Relaxed point defects in Mg2CdZnSe4 (I-42m)

Each is one defect in a periodic cell, named by the atoms that it adds and removes. Nearby atoms may have rearranged, and its site needn't be the most stable one. Unless it was free, the lattice is the bulk crystal's, which may come from another functional.

Mn in place of one Zn atom (Cd6Mg12MnSe24Zn5, charge -1, atomic moments summing to 4.1 μB), relaxed in HSE06:
48
Lattice="2.9591 -8.8773 -5.8528 2.9591 8.8773 -5.8528 8.8773 -2.9591 5.8528" pbc="T T T"
Cd 5.914 0.001 -11.695
Mg 5.91 -2.979 -8.798
Se 4.467 -1.45 -7.366
Se 7.354 1.438 -7.368
Se 7.312 -4.511 -7.322
Se 10.424 -1.407 -7.33
Se 4.525 4.525 -7.329
Zn 5.917 -5.912 -5.855
Mn 5.908 -0.008 -5.876
Zn 11.823 -0.014 -5.856
Cd 8.871 -2.96 -5.826
Cd 2.978 2.971 -5.826
Se 7.318 -7.31 -4.394
Se 4.526 -4.513 -4.388
Se 10.436 -4.538 -4.39
Se 13.226 -1.398 -4.378
Se 10.437 1.392 -4.386
Se 7.314 4.517 -4.383
Se 4.514 7.309 -4.379
Se 7.332 -1.413 -4.331
Se 4.501 1.411 -4.329
Mg 5.931 -8.877 -2.951
Mg 2.957 -5.902 -2.949
Mg 8.878 -5.927 -2.935
Mg 5.911 -2.967 -2.913
Mg 11.819 -2.965 -2.947
Mg 2.947 -0.009 -2.908
Mg 8.898 0.001 -2.913
Mg 5.92 2.974 -2.913
Se 10.259 -7.495 -1.478
Se 7.503 -4.348 -1.483
Se 4.36 -1.559 -1.462
Se 10.302 -1.554 -1.464
Se 1.552 1.566 -1.471
Se 7.483 1.561 -1.478
Se 10.274 4.356 -1.478
Cd 5.943 -5.895 0.001
Cd 11.803 -5.94 0.016
Zn 2.961 -2.957 0.006
Zn 8.897 -2.946 -0.001
Cd 5.931 0.003 0.013
Zn 8.879 2.958 -0.007
Se 10.271 -4.353 1.479
Se 7.483 -1.572 1.47
Se 10.258 1.553 1.467
Mg 8.875 -5.923 2.919
Mg 5.913 -2.96 2.919
Mg 8.867 -0.005 2.922

W in place of one Mg atom (Cd6Mg11Se24WZn6, charge +4), loosely relaxed in r2SCAN+rVV10:
48
Lattice="2.9591 -8.8773 -5.8528 2.9591 8.8773 -5.8528 8.8773 -2.9591 5.8528" pbc="T T T"
Mg 5.915 -3.058 -8.762
W 5.905 2.951 -8.76
Se 7.186 1.516 -7.396
Se 4.651 4.392 -7.401
Se 4.553 -1.431 -7.327
Se 10.424 -1.422 -7.277
Se 7.295 -4.519 -7.229
Zn 6.085 -6.143 -5.961
Cd 8.893 -2.992 -5.793
Zn 5.714 -0.146 -5.681
Se 10.53 -4.496 -4.411
Se 7.286 -1.416 -4.411
Se 10.386 1.37 -4.402
Se 4.529 1.457 -4.378
Se 4.506 7.254 -4.354
Se 7.341 -7.331 -4.334
Se 4.371 -4.654 -4.288
Se 13.377 -1.256 -4.312
Se 7.321 4.507 -4.344
Mg 5.981 -8.96 -2.989
Mg 8.957 -5.886 -2.98
Mg 11.819 -3.007 -2.85
Mg 8.791 0.008 -2.918
Mg 2.947 0.06 -2.931
Mg 5.959 -2.882 -2.819
Mg 5.905 2.986 -2.849
Se 10.314 -7.49 -1.498
Se 7.522 -4.363 -1.515
Se 10.229 -1.582 -1.531
Se 4.322 -1.519 -1.475
Se 1.524 1.598 -1.465
Se 10.287 4.322 -1.458
Se 7.463 1.574 -1.449
Zn 8.708 -8.668 -0.194
Cd 0.172 -0.173 -0.159
Cd 11.668 -5.771 -0.118
Zn 8.849 -2.94 -0.01
Cd 5.951 0.004 0.005
Zn 8.873 2.933 -0.018
Cd 6.041 -5.741 0.09
Cd 11.671 -0.169 0.075
Zn 3.173 -2.808 0.158
Se 7.471 -1.58 1.447
Se 10.299 1.566 1.411
Se 10.263 -4.311 1.482
Mg 8.808 -5.88 2.817
Mg 8.882 0.002 2.838
Mg 5.956 -2.944 2.953

W in place of one Mg atom (Cd6Mg11Se24WZn6, charge +2, atomic moments summing to 1.7 μB), relaxed in r2SCAN+rVV10:
48
Lattice="2.9591 -8.8773 -5.8528 2.9591 8.8773 -5.8528 8.8773 -2.9591 5.8528" pbc="T T T"
Mg 5.921 -3.007 -8.771
W 5.921 2.956 -8.769
Se 7.235 1.456 -7.368
Se 4.596 4.447 -7.371
Se 7.291 -4.526 -7.257
Se 4.535 -1.43 -7.305
Se 10.444 -1.395 -7.281
Zn 5.97 -6.026 -5.883
Cd 8.882 -2.97 -5.825
Zn 5.82 -0.032 -5.795
Se 7.33 -7.319 -4.363
Se 10.492 -4.496 -4.395
Se 7.282 -1.396 -4.414
Se 4.517 1.423 -4.377
Se 10.401 1.385 -4.405
Se 7.313 4.513 -4.359
Se 4.525 7.269 -4.384
Se 4.437 -4.606 -4.334
Se 13.323 -1.315 -4.339
Mg 5.953 -8.919 -2.966
Mg 8.917 -5.896 -2.95
Mg 11.841 -2.979 -2.871
Mg 5.923 -2.929 -2.884
Mg 2.949 0.009 -2.932
Mg 8.829 -0.003 -2.925
Mg 5.903 2.969 -2.88
Se 10.294 -7.491 -1.492
Se 7.493 -4.355 -1.494
Se 10.249 -1.575 -1.495
Se 4.345 -1.545 -1.467
Se 1.55 1.572 -1.473
Se 7.478 1.572 -1.457
Se 10.295 4.344 -1.45
Zn 8.835 -8.777 -0.061
Cd 0.08 -0.057 -0.051
Cd 11.757 -5.879 -0.037
Cd 5.955 -5.836 0.024
Zn 3.059 -2.918 0.045
Zn 8.853 -2.949 -0.005
Cd 11.773 -0.077 0.018
Cd 5.935 0.006 0.001
Zn 8.875 2.955 -0.007
Se 10.294 1.564 1.429
Se 10.262 -4.341 1.462
Se 7.474 -1.571 1.456
Mg 8.844 -5.906 2.866
Mg 5.937 -2.952 2.943
Mg 8.889 -0.003 2.876

W in place of one Mg atom (Cd6Mg11Se24WZn6), relaxed in r2SCAN+rVV10:
48
Lattice="2.9591 -8.8773 -5.8528 2.9591 8.8773 -5.8528 8.8773 -2.9591 5.8528" pbc="T T T"
Mg 5.92 -2.961 -8.78
W 5.918 2.954 -8.775
Se 7.253 1.438 -7.352
Se 4.589 4.475 -7.351
Se 7.302 -4.524 -7.306
Se 4.533 -1.401 -7.308
Se 10.428 -1.387 -7.322
Cd 2.961 -8.871 -5.851
Zn 5.897 -5.924 -5.858
Cd 8.875 -2.959 -5.854
Cd 2.97 2.969 -5.852
Cd 8.871 2.952 -5.858
Zn 5.911 0.005 -5.837
Se 7.311 -7.299 -4.39
Se 10.469 -4.492 -4.391
Se 7.302 -1.407 -4.386
Se 13.287 -1.327 -4.356
Se 4.515 1.388 -4.379
Se 10.433 1.377 -4.395
Se 7.321 4.511 -4.372
Se 4.523 7.302 -4.398
Se 4.467 -4.582 -4.341
Mg 5.906 -8.865 -2.945
Mg 8.893 -5.901 -2.943
Mg 5.905 -2.968 -2.913
Mg 11.865 -2.939 -2.904
Mg 2.95 -0.015 -2.931
Mg 8.87 -0.01 -2.919
Mg 5.908 2.956 -2.919
Mg 8.884 5.912 -2.913
Se 10.27 -7.485 -1.485
Se 7.482 -4.36 -1.471
Se 4.352 -1.566 -1.461
Se 10.274 -1.566 -1.458
Se 1.561 1.556 -1.476
Se 7.48 1.563 -1.458
Se 10.293 4.337 -1.463
Zn 8.876 -8.869 -0.022
Cd 11.836 -5.934 -0.004
Zn 2.981 -2.972 0.008
Zn 8.866 -2.962 0
Cd 5.912 0.002 0.005
Zn 8.876 2.962 -0.002
Se 10.264 -4.365 1.454
Se 7.476 -1.569 1.463
Se 10.272 1.568 1.46
Mg 8.886 -5.943 2.91
Mg 8.88 -0.003 2.917

W in place of one Mg atom (Cd6Mg11Se24WZn6, charge -2, atomic moments summing to 3.2 μB), relaxed in r2SCAN+rVV10:
48
Lattice="2.9591 -8.8773 -5.8528 2.9591 8.8773 -5.8528 8.8773 -2.9591 5.8528" pbc="T T T"
Mg 8.529 0.114 -8.983
W 5.835 2.293 -8.91
Mg 5.922 -2.99 -8.816
Se 10.274 -1.26 -7.519
Se 4.649 4.286 -7.483
Se 7.356 -4.482 -7.299
Se 4.554 -1.415 -7.305
Se 7.407 1.422 -7.089
Zn 5.902 -5.863 -5.889
Cd 8.962 -2.87 -5.886
Cd 3.019 2.984 -5.88
Zn 5.934 5.693 -5.95
Cd 3.004 -3.027 -5.832
Zn 5.933 -0.006 -5.812
Cd 3.502 -8.29 -5.159
Se 12.82 -1.316 -4.646
Se 4.553 7.05 -4.521
Se 7.294 -7.311 -4.44
Se 10.483 -4.465 -4.392
Se 4.512 1.375 -4.352
Se 4.408 -4.678 -4.339
Se 7.312 -1.447 -4.342
Se 10.431 1.464 -4.299
Se 7.347 4.548 -4.296
Mg 8.873 -5.885 -3.021
Mg 5.854 -3.062 -2.983
Mg 11.934 -2.856 -2.899
Mg 2.934 -0.051 -2.929
Mg 8.878 -0.011 -2.905
Mg 5.924 2.948 -2.904
Mg 11.867 2.957 -2.781
Mg 8.914 5.922 -2.776
Se 1.604 1.606 -1.562
Se 10.245 -7.426 -1.532
Se 7.487 -4.358 -1.489
Se 4.347 -1.635 -1.489
Se 10.265 -1.571 -1.413
Se 7.497 1.568 -1.43
Se 10.434 4.486 -1.332
Zn 8.633 -8.709 -0.183
Zn 8.962 3.068 -0.057
Zn 8.869 -2.977 0.022
Cd 5.885 -0.028 -0.02
Cd 5.977 -5.817 0.126
Se 10.248 1.548 1.433
Se 10.261 -4.416 1.458
Se 7.439 -1.594 1.465
Mg 8.844 -0.006 2.898

W in place of one Mg atom (Cd6Mg11Se24WZn6, charge -1, atomic moments summing to 2.5 μB), relaxed in r2SCAN+rVV10:
48
Lattice="2.9591 -8.8773 -5.8528 2.9591 8.8773 -5.8528 8.8773 -2.9591 5.8528" pbc="T T T"
W 5.87 2.52 -9.145
Mg 8.676 0.022 -8.935
Mg 5.909 -2.995 -8.82
Se 4.642 4.342 -7.506
Se 10.338 -1.294 -7.409
Se 7.352 -4.487 -7.316
Se 4.524 -1.441 -7.294
Se 7.318 1.482 -7.308
Zn 5.967 -5.933 -5.921
Cd 8.927 -2.908 -5.867
Zn 5.922 0.036 -5.883
Zn 11.611 0.157 -5.913
Cd 3.007 3.006 -5.911
Zn 5.923 5.747 -5.948
Cd 2.98 -3.046 -5.79
Cd 3.523 -8.276 -5.19
Se 4.545 7.105 -4.486
Se 7.314 -7.355 -4.431
Se 10.406 -4.56 -4.405
Se 7.308 -1.381 -4.404
Se 12.745 -1.394 -4.413
Se 4.531 1.405 -4.411
Se 4.545 -4.654 -4.326
Se 10.385 1.521 -4.32
Se 7.337 4.559 -4.323
Mg 8.858 -5.963 -2.955
Mg 2.986 -0.037 -2.965
Mg 5.936 -2.983 -2.936
Mg 8.879 0.003 -2.918
Mg 5.932 2.955 -2.925
Mg 11.714 -3.048 -2.819
Mg 11.827 3.009 -2.77
Mg 8.917 5.903 -2.782
Se 1.643 1.597 -1.592
Se 10.266 -7.499 -1.458
Se 7.506 -4.368 -1.475
Se 4.361 -1.614 -1.486
Se 10.219 -1.565 -1.388
Se 7.501 1.579 -1.448
Se 10.433 4.53 -1.282
Zn 8.965 3.056 -0.069
Cd 5.894 -5.831 0.038
Cd 5.931 -0.034 -0.028
Zn 8.865 -2.99 0.061
Se 10.25 1.55 1.422
Se 10.277 -4.415 1.479
Se 7.441 -1.601 1.486
Mg 8.867 -0.021 2.893

W in place of one Mg atom (Cd6Mg11Se24WZn6, charge +1, atomic moments summing to 0.9 μB), relaxed in r2SCAN+rVV10:
48
Lattice="2.9591 -8.8773 -5.8528 2.9591 8.8773 -5.8528 8.8773 -2.9591 5.8528" pbc="T T T"
Mg 5.917 -2.992 -8.781
W 5.916 2.95 -8.778
Se 7.23 1.431 -7.361
Se 4.585 4.461 -7.368
Se 7.296 -4.533 -7.289
Se 4.521 -1.433 -7.313
Se 10.43 -1.398 -7.305
Zn 5.939 -5.975 -5.861
Cd 8.873 -2.972 -5.845
Zn 5.859 -0.034 -5.829
Se 7.323 -7.315 -4.374
Se 4.45 -4.6 -4.351
Se 10.477 -4.499 -4.396
Se 7.286 -1.409 -4.403
Se 13.3 -1.33 -4.352
Se 4.512 1.397 -4.39
Se 10.407 1.378 -4.407
Se 7.315 4.508 -4.379
Se 4.524 7.276 -4.393
Mg 5.927 -8.896 -2.96
Mg 8.903 -5.901 -2.944
Mg 5.903 -2.952 -2.904
Mg 11.848 -2.968 -2.889
Mg 2.945 -0.003 -2.935
Mg 8.842 -0.009 -2.927
Mg 5.903 2.957 -2.912
Se 10.273 -7.496 -1.486
Se 7.48 -4.358 -1.488
Se 4.342 -1.559 -1.467
Se 10.256 -1.574 -1.485
Se 1.558 1.56 -1.469
Se 7.476 1.567 -1.463
Se 10.292 4.341 -1.459
Zn 8.854 -8.843 -0.032
Cd 5.922 -5.894 -0.012
Cd 11.79 -5.919 -0.013
Zn 3.004 -2.961 0.008
Zn 8.854 -2.956 -0.006
Cd 0.037 -0.027 -0.017
Cd 5.921 0.001 -0.004
Cd 11.809 -0.035 -0.007
Zn 8.875 2.956 -0.007
Se 10.28 1.557 1.44
Se 10.257 -4.355 1.455
Se 7.473 -1.57 1.457
Mg 8.854 -5.927 2.878
Mg 5.925 -2.963 2.931
Mg 8.883 -0.009 2.901

W in place of one Mg atom (Cd6Mg11Se24WZn6, charge +3, atomic moments summing to 0.9 μB), loosely relaxed in r2SCAN+rVV10:
48
Lattice="2.9591 -8.8773 -5.8528 2.9591 8.8773 -5.8528 8.8773 -2.9591 5.8528" pbc="T T T"
Mg 5.92 -3.022 -8.768
W 5.919 2.95 -8.767
Se 7.193 1.446 -7.382
Se 4.636 4.458 -7.402
Se 4.534 -1.435 -7.314
Se 10.43 -1.421 -7.282
Se 7.292 -4.513 -7.24
Zn 6.042 -6.092 -5.93
Cd 8.885 -2.98 -5.799
Zn 5.762 -0.084 -5.746
Se 10.513 -4.493 -4.405
Se 7.277 -1.406 -4.415
Se 4.517 1.442 -4.373
Se 10.387 1.369 -4.41
Se 4.521 7.267 -4.37
Se 7.338 -7.322 -4.348
Se 4.392 -4.593 -4.299
Se 13.366 -1.329 -4.318
Se 7.323 4.506 -4.345
Mg 5.966 -8.932 -2.973
Mg 8.94 -5.886 -2.968
Mg 11.822 -2.99 -2.854
Mg 2.945 0.03 -2.931
Mg 8.8 0 -2.921
Mg 5.901 2.978 -2.861
Mg 5.944 -2.909 -2.849
Se 10.299 -7.493 -1.502
Se 7.508 -4.365 -1.499
Se 10.237 -1.569 -1.508
Se 4.332 -1.535 -1.466
Se 1.541 1.589 -1.472
Se 10.303 4.336 -1.455
Se 7.473 1.579 -1.448
Zn 8.753 -8.718 -0.148
Cd 11.717 -5.845 -0.067
Cd 0.124 -0.103 -0.096
Zn 8.852 -2.945 -0.007
Cd 11.726 -0.119 0.048
Cd 5.944 0.007 0.004
Zn 8.883 2.955 -0.016
Cd 5.995 -5.789 0.059
Zn 3.111 -2.88 0.101
Se 7.474 -1.574 1.449
Se 10.303 1.571 1.415
Se 10.262 -4.33 1.467
Mg 8.824 -5.898 2.836
Mg 5.955 -2.952 2.948
Mg 8.89 0.001 2.851

W in place of one Mg atom (Cd6Mg11Se24WZn6, charge +4), loosely relaxed in HSE06:
48
Lattice="2.9591 -8.8773 -5.8528 2.9591 8.8773 -5.8528 8.8773 -2.9591 5.8528" pbc="T T T"
Mg 5.914 -3.058 -8.762
W 5.919 2.96 -8.767
Se 7.178 1.546 -7.415
Se 4.66 4.37 -7.424
Se 4.544 -1.443 -7.327
Se 10.405 -1.422 -7.294
Se 7.307 -4.513 -7.244
Zn 6.1 -6.154 -5.987
Cd 8.889 -2.991 -5.799
Zn 5.699 -0.164 -5.662
Se 10.525 -4.484 -4.409
Se 7.29 -1.43 -4.398
Se 10.376 1.375 -4.398
Se 4.522 1.456 -4.364
Se 7.346 -7.333 -4.339
Se 4.348 -4.663 -4.262
Se 13.408 -1.245 -4.285
Se 7.332 4.503 -4.325
Se 4.497 7.262 -4.348
Mg 5.973 -8.948 -3.001
Mg 8.951 -5.883 -2.99
Mg 8.789 0.006 -2.916
Mg 2.943 0.053 -2.928
Mg 11.821 -3.007 -2.844
Mg 5.958 -2.888 -2.805
Mg 5.91 2.979 -2.85
Se 10.311 -7.482 -1.514
Se 7.52 -4.372 -1.516
Se 10.237 -1.573 -1.535
Se 4.327 -1.514 -1.474
Se 1.516 1.594 -1.478
Se 7.463 1.569 -1.451
Se 10.298 4.325 -1.466
Zn 8.685 -8.65 -0.22
Cd 0.181 -0.174 -0.166
Cd 11.661 -5.781 -0.119
Zn 8.856 -2.941 -0.015
Cd 5.952 0.004 0.007
Zn 8.879 2.934 -0.016
Cd 6.043 -5.731 0.1
Cd 11.669 -0.178 0.089
Zn 3.193 -2.793 0.187
Se 7.468 -1.578 1.448
Se 10.302 1.559 1.421
Se 10.27 -4.319 1.483
Mg 8.809 -5.88 2.806
Mg 8.875 0.002 2.837
Mg 5.96 -2.939 2.958

W in place of one Mg atom (Cd6Mg11Se24WZn6, charge +3, atomic moments summing to 0.9 μB), loosely relaxed in HSE06:
48
Lattice="2.9591 -8.8773 -5.8528 2.9591 8.8773 -5.8528 8.8773 -2.9591 5.8528" pbc="T T T"
Mg 5.917 -3.018 -8.767
W 5.916 2.952 -8.763
Se 7.194 1.464 -7.406
Se 4.636 4.442 -7.416
Se 7.296 -4.507 -7.252
Se 4.529 -1.441 -7.312
Se 10.423 -1.423 -7.295
Zn 6.045 -6.101 -5.948
Cd 8.883 -2.979 -5.801
Zn 5.768 -0.083 -5.743
Se 10.508 -4.489 -4.396
Se 7.282 -1.411 -4.401
Se 4.517 1.445 -4.363
Se 10.38 1.374 -4.401
Se 4.518 7.264 -4.368
Se 7.344 -7.323 -4.348
Se 4.382 -4.602 -4.274
Se 13.379 -1.322 -4.293
Se 7.324 4.501 -4.334
Mg 5.966 -8.931 -2.985
Mg 8.939 -5.888 -2.968
Mg 2.947 0.027 -2.931
Mg 8.798 0.002 -2.917
Mg 5.902 2.976 -2.859
Mg 11.822 -2.991 -2.847
Mg 5.943 -2.908 -2.84
Se 10.306 -7.489 -1.51
Se 7.507 -4.367 -1.508
Se 10.24 -1.563 -1.515
Se 4.34 -1.526 -1.471
Se 1.533 1.584 -1.487
Se 7.464 1.572 -1.453
Se 10.304 4.339 -1.462
Zn 8.744 -8.712 -0.156
Cd 11.714 -5.848 -0.065
Cd 0.127 -0.103 -0.098
Zn 8.856 -2.945 -0.009
Cd 5.944 0.004 0.006
Zn 8.881 2.95 -0.015
Cd 5.998 -5.781 0.062
Zn 3.12 -2.88 0.1
Cd 11.722 -0.126 0.059
Se 10.307 1.569 1.426
Se 10.268 -4.332 1.474
Se 7.472 -1.571 1.453
Mg 8.826 -5.896 2.833
Mg 8.887 0.002 2.849
Mg 5.956 -2.95 2.945

W in place of one Mg atom (Cd6Mg11Se24WZn6, charge +2, atomic moments summing to 1.8 μB), loosely relaxed in HSE06:
48
Lattice="2.9591 -8.8773 -5.8528 2.9591 8.8773 -5.8528 8.8773 -2.9591 5.8528" pbc="T T T"
Mg 5.92 -3.007 -8.77
W 5.924 2.96 -8.771
Se 7.229 1.467 -7.385
Se 4.599 4.438 -7.392
Se 7.291 -4.524 -7.265
Se 4.529 -1.437 -7.312
Se 10.439 -1.395 -7.291
Zn 5.967 -6.026 -5.881
Cd 8.881 -2.971 -5.827
Zn 5.823 -0.041 -5.795
Se 7.337 -7.321 -4.359
Se 10.489 -4.495 -4.388
Se 7.286 -1.402 -4.401
Se 4.517 1.422 -4.369
Se 10.396 1.387 -4.4
Se 4.523 7.27 -4.377
Se 4.424 -4.605 -4.315
Se 13.334 -1.311 -4.316
Se 7.317 4.51 -4.345
Mg 5.955 -8.915 -2.971
Mg 8.916 -5.895 -2.951
Mg 11.84 -2.982 -2.869
Mg 5.921 -2.928 -2.879
Mg 2.95 0.01 -2.932
Mg 8.827 -0.001 -2.922
Mg 5.901 2.968 -2.878
Se 10.297 -7.486 -1.503
Se 7.492 -4.355 -1.504
Se 10.252 -1.57 -1.505
Se 4.345 -1.541 -1.476
Se 1.548 1.572 -1.484
Se 7.471 1.568 -1.462
Se 10.298 4.349 -1.457
Zn 8.839 -8.78 -0.061
Cd 0.082 -0.055 -0.052
Cd 11.753 -5.879 -0.038
Cd 5.955 -5.83 0.023
Zn 8.858 -2.951 -0.007
Zn 3.062 -2.923 0.047
Cd 11.773 -0.078 0.021
Cd 5.934 0.002 0.001
Zn 8.878 2.951 -0.007
Se 10.299 1.56 1.44
Se 10.268 -4.344 1.47
Se 7.473 -1.568 1.46
Mg 8.843 -5.903 2.862
Mg 5.939 -2.947 2.943
Mg 8.885 -0.004 2.876

W in place of one Mg atom (Cd6Mg11Se24WZn6, charge +1, atomic moments summing to 0.9 μB), relaxed in HSE06:
48
Lattice="2.9591 -8.8773 -5.8528 2.9591 8.8773 -5.8528 8.8773 -2.9591 5.8528" pbc="T T T"
Mg 5.916 -2.992 -8.779
W 5.918 2.957 -8.779
Se 7.234 1.439 -7.374
Se 4.58 4.457 -7.372
Se 7.295 -4.534 -7.295
Se 4.517 -1.439 -7.316
Se 10.432 -1.397 -7.31
Zn 5.931 -5.977 -5.861
Cd 8.872 -2.973 -5.846
Zn 5.86 -0.027 -5.832
Se 7.329 -7.318 -4.371
Se 10.473 -4.501 -4.39
Se 7.286 -1.412 -4.397
Se 4.508 1.4 -4.379
Se 10.4 1.382 -4.399
Se 7.316 4.505 -4.369
Se 4.521 7.279 -4.386
Se 4.445 -4.595 -4.343
Se 13.307 -1.334 -4.342
Mg 5.931 -8.896 -2.963
Mg 8.903 -5.904 -2.943
Mg 5.902 -2.951 -2.901
Mg 11.847 -2.972 -2.889
Mg 2.945 -0.003 -2.934
Mg 8.839 -0.01 -2.926
Mg 5.903 2.955 -2.91
Se 10.279 -7.491 -1.495
Se 7.479 -4.36 -1.497
Se 4.347 -1.551 -1.477
Se 10.258 -1.573 -1.494
Se 1.551 1.557 -1.482
Se 7.469 1.561 -1.468
Se 10.294 4.345 -1.466
Zn 8.858 -8.838 -0.028
Cd 5.925 -5.889 -0.012
Cd 11.786 -5.918 -0.014
Zn 3.006 -2.958 0.009
Zn 8.859 -2.959 -0.007
Cd 0.039 -0.029 -0.021
Cd 5.921 -0.003 -0.003
Cd 11.806 -0.04 -0.002
Zn 8.878 2.95 -0.008
Se 10.286 1.552 1.448
Se 10.263 -4.359 1.464
Se 7.471 -1.568 1.462
Mg 8.854 -5.924 2.879
Mg 5.926 -2.961 2.93
Mg 8.881 -0.009 2.898

W in place of one Mg atom (Cd6Mg11Se24WZn6), relaxed in HSE06:
48
Lattice="2.9591 -8.8773 -5.8528 2.9591 8.8773 -5.8528 8.8773 -2.9591 5.8528" pbc="T T T"
Mg 5.92 -2.959 -8.779
Se 7.257 1.436 -7.359
Se 4.577 4.471 -7.36
Se 7.305 -4.522 -7.314
Se 4.525 -1.411 -7.311
Se 10.431 -1.389 -7.323
Cd 2.962 -8.87 -5.854
Zn 5.901 -5.927 -5.857
Cd 8.875 -2.96 -5.854
Cd 2.967 2.963 -5.852
Zn 5.908 0.006 -5.838
Zn 5.933 5.903 -5.845
Se 7.322 -7.306 -4.385
Se 10.461 -4.495 -4.384
Se 7.306 -1.408 -4.381
Se 4.511 1.393 -4.368
Se 10.425 1.383 -4.389
Se 7.323 4.51 -4.364
Se 4.52 7.306 -4.39
Se 4.467 -4.57 -4.344
Se 13.287 -1.339 -4.344
Mg 5.911 -8.865 -2.943
W 2.965 -5.919 -2.927
Mg 8.89 -5.903 -2.94
Mg 5.904 -2.967 -2.915
Mg 11.86 -2.946 -2.904
Mg 2.951 -0.015 -2.93
Mg 8.867 -0.008 -2.918
Mg 5.91 2.955 -2.917
Mg 8.885 5.915 -2.916
Se 10.276 -7.479 -1.494
Se 7.481 -4.36 -1.478
Se 4.354 -1.562 -1.467
Se 10.275 -1.562 -1.467
Se 1.559 1.555 -1.486
Se 7.475 1.56 -1.462
Se 10.292 4.345 -1.467
Zn 8.883 -8.866 -0.014
Cd 5.913 -5.923 -0.009
Cd 11.831 -5.932 -0.005
Zn 8.872 -2.963 -0.001
Cd 5.912 -0.001 0.003
Zn 8.878 2.96 0.001
Se 10.272 -4.367 1.462
Se 7.474 -1.565 1.466
Se 10.28 1.562 1.468
Mg 8.884 -5.938 2.911
Mg 8.878 -0.004 2.915

W in place of one Mg atom (Cd6Mg11Se24WZn6, charge -1, atomic moments summing to 2.6 μB), relaxed in HSE06:
48
Lattice="2.9591 -8.8773 -5.8528 2.9591 8.8773 -5.8528 8.8773 -2.9591 5.8528" pbc="T T T"
W 5.865 2.531 -9.138
Mg 8.684 0.022 -8.93
Mg 5.907 -2.993 -8.817
Se 4.633 4.348 -7.508
Se 10.335 -1.306 -7.409
Se 7.348 -4.489 -7.323
Se 4.518 -1.447 -7.293
Se 7.318 1.488 -7.324
Zn 5.936 5.752 -5.955
Zn 5.96 -5.929 -5.912
Cd 8.918 -2.913 -5.867
Zn 5.925 0.037 -5.882
Zn 11.61 0.154 -5.911
Cd 3.006 3 -5.91
Cd 2.98 -3.049 -5.788
Cd 3.527 -8.281 -5.204
Se 4.551 7.106 -4.478
Se 7.319 -7.357 -4.425
Se 10.403 -4.553 -4.399
Se 7.31 -1.386 -4.396
Se 12.762 -1.395 -4.408
Se 4.53 1.409 -4.401
Se 4.532 -4.656 -4.31
Se 10.377 1.519 -4.314
Se 7.339 4.554 -4.315
Mg 8.86 -5.964 -2.955
Mg 2.988 -0.036 -2.967
Mg 5.936 -2.987 -2.935
Mg 8.874 0.004 -2.917
Mg 5.931 2.955 -2.923
Mg 11.715 -3.047 -2.817
Mg 11.827 3.01 -2.776
Mg 8.918 5.903 -2.786
Se 1.645 1.599 -1.6
Se 10.27 -7.495 -1.466
Se 7.508 -4.369 -1.483
Se 4.373 -1.6 -1.5
Se 7.491 1.572 -1.454
Se 10.218 -1.563 -1.399
Se 10.427 4.524 -1.294
Zn 8.961 3.049 -0.067
Cd 5.895 -5.831 0.034
Cd 5.931 -0.033 -0.026
Zn 8.863 -2.987 0.06
Se 10.259 1.546 1.429
Se 10.285 -4.416 1.482
Se 7.438 -1.592 1.492
Mg 8.867 -0.018 2.892

W in place of one Mg atom (Cd6Mg11Se24WZn6, charge -2, atomic moments summing to 3.3 μB), relaxed in HSE06:
48
Lattice="2.9591 -8.8773 -5.8528 2.9591 8.8773 -5.8528 8.8773 -2.9591 5.8528" pbc="T T T"
Mg 8.522 0.117 -8.983
W 5.834 2.308 -8.9
Mg 5.923 -2.99 -8.811
Se 10.264 -1.264 -7.519
Se 4.639 4.283 -7.485
Se 7.355 -4.485 -7.303
Se 4.545 -1.425 -7.305
Se 7.404 1.427 -7.098
Zn 5.944 5.69 -5.951
Zn 5.904 -5.869 -5.882
Cd 8.955 -2.874 -5.888
Cd 3.014 2.978 -5.875
Cd 2.998 -3.03 -5.83
Zn 5.929 -0.007 -5.815
Cd 3.501 -8.3 -5.175
Se 12.836 -1.317 -4.636
Se 4.554 7.047 -4.516
Se 7.3 -7.317 -4.429
Se 10.479 -4.456 -4.387
Se 4.408 -4.674 -4.338
Se 7.317 -1.445 -4.338
Se 4.511 1.381 -4.344
Se 10.423 1.466 -4.302
Se 7.352 4.544 -4.28
Mg 8.874 -5.882 -3.024
Mg 5.855 -3.061 -2.988
Mg 11.94 -2.857 -2.898
Mg 2.94 -0.047 -2.928
Mg 8.878 -0.009 -2.906
Mg 5.925 2.947 -2.9
Mg 11.864 2.958 -2.786
Mg 8.915 5.931 -2.776
Se 1.604 1.607 -1.569
Se 10.247 -7.421 -1.542
Se 7.488 -4.356 -1.498
Se 4.357 -1.626 -1.499
Se 10.268 -1.57 -1.426
Se 7.49 1.56 -1.436
Se 10.424 4.48 -1.343
Zn 8.635 -8.714 -0.18
Zn 8.956 3.063 -0.051
Zn 8.876 -2.978 0.021
Cd 5.885 -0.027 -0.016
Cd 5.974 -5.812 0.12
Se 10.256 1.544 1.442
Se 10.272 -4.414 1.468
Se 7.44 -1.587 1.468
Mg 8.843 -0.005 2.898
